Relaxed crystal structures

Pt4AlSi3 (Pm), relaxed in r2SCAN:
{"group": "Pm", "cell": {"a": 5.579, "b": 3.603, "c": 6.026, "beta": 90.29}, "sites": [["Pt", "1a", 0.995, 0, 0.192], ["Pt", "1b", 0.506, 0.5, 0.6874], ["Pt", "1b", -0.0027, 0.5, 0.8114], ["Pt", "1a", 0.4994, 0, 0.2915], ["Al", "1a", 0.1803, 0, 0.5821], ["Si", "1b", 0.319, 0.5, 0.0758], ["Si", "1b", 0.8275, 0.5, 0.4195], ["Si", "1a", 0.6791, 0, 0.911]]}

Pt4GaSi3 (Pm), relaxed in r2SCAN:
{"group": "Pm", "cell": {"a": 5.607, "b": 3.586, "c": 6.056, "beta": 90.27}, "sites": [["Pt", "1a", 0.995, 0, 0.192], ["Pt", "1b", 0.5121, 0.5, 0.6905], ["Pt", "1b", -0.0023, 0.5, 0.8155], ["Pt", "1a", 0.5019, 0, 0.2881], ["Ga", "1a", 0.1867, 0, 0.5825], ["Si", "1b", 0.32, 0.5, 0.0748], ["Si", "1b", 0.8284, 0.5, 0.4203], ["Si", "1a", 0.6843, 0, 0.9126]]}
